Relaxed structures: P63/mmc Pr(0001) on C2/c Lu2SiO5(11-1)

12 cells of Pr(0001) on 2 of Lu2SiO5(11-1), with [11-20] along [1-10]; the film is strained by +4.7% and −3.9% in the plane and −0.7% along its normal. The learned potential PET-MAD placed the film on the substrate, for up to three pairs of terminations. DFT then relaxed up to 6 Å on each side of the interface, with the rest of the substrate held and the rest of the film rigid, and the same atoms of each slab alone.

The strained slab of P63/mmc Pr(0001) alone (Pr48), relaxed in r2SCAN+rVV10:
48
Lattice="7.7949 0 0 -0.3362 18.6255 0 0 0 22.4" pbc="T T F"
Pr 1.798 2.808 6.901
Pr 5.688 2.824 6.921
Pr 3.64 5.913 6.907
Pr 7.595 5.901 6.914
Pr 1.682 9.023 6.933
Pr 5.579 9.026 6.9
Pr 3.571 12.117 6.907
Pr 7.437 12.126 6.911
Pr 5.471 15.233 6.928
Pr 1.559 15.252 6.912
Pr 3.446 18.324 6.916
Pr 7.344 18.327 6.906
Pr 1.833 0.55 9.72
Pr 5.745 0.544 9.727
Pr 3.758 3.645 9.735
Pr 7.679 3.658 9.745
Pr 5.635 6.743 9.702
Pr 1.717 6.768 9.739
Pr 3.673 9.857 9.736
Pr 7.533 9.874 9.734
Pr 1.627 12.958 9.707
Pr 5.494 12.972 9.733
Pr 3.532 16.077 9.749
Pr 7.442 16.075 9.723
Pr 3.86 1.228 12.855
Pr 7.758 1.228 12.855
Pr 1.855 4.332 12.855
Pr 5.753 4.332 12.855
Pr 3.748 7.436 12.855
Pr 7.645 7.436 12.855
Pr 1.743 10.54 12.855
Pr 5.641 10.54 12.855
Pr 3.636 13.645 12.855
Pr 7.533 13.645 12.855
Pr 1.631 16.749 12.855
Pr 5.529 16.749 12.855
Pr 1.897 0.254 15.607
Pr 5.794 0.254 15.607
Pr 3.789 3.358 15.607
Pr 7.687 3.358 15.607
Pr 1.785 6.462 15.607
Pr 5.682 6.462 15.607
Pr 3.677 9.566 15.607
Pr 7.575 9.566 15.607
Pr 1.672 12.671 15.607
Pr 5.57 12.671 15.607
Pr 3.565 15.775 15.607
Pr 7.463 15.775 15.607
